Relaxed surfaces of KMgSb (P4/nmm)

Miller indices refer to the conventional cell with roughly a = 4.8 Å, c = 8.2 Å. A slab's termination, or an adsorbate's site, needn't be the most stable one. Unless it was free, the lattice is the bulk crystal's, which may come from another functional.

A (001) slab (4 K, 4 Mg and 4 Sb atoms), relaxed in r2SCAN+rVV10:
12
Lattice="4.7982 0 0 0 4.7982 0 0 0 29.516" pbc="T T F"
K 1.2 1.2 7.819
Sb 3.599 3.599 9.015
Mg 3.599 1.2 10.672
Mg 1.2 3.599 10.672
Sb 1.2 1.2 12.315
K 3.599 3.599 13.555
K 1.2 1.2 15.961
Sb 3.599 3.599 17.201
Mg 3.599 1.2 18.844
Mg 1.2 3.599 18.844
Sb 1.2 1.2 20.501
K 3.599 3.599 21.698
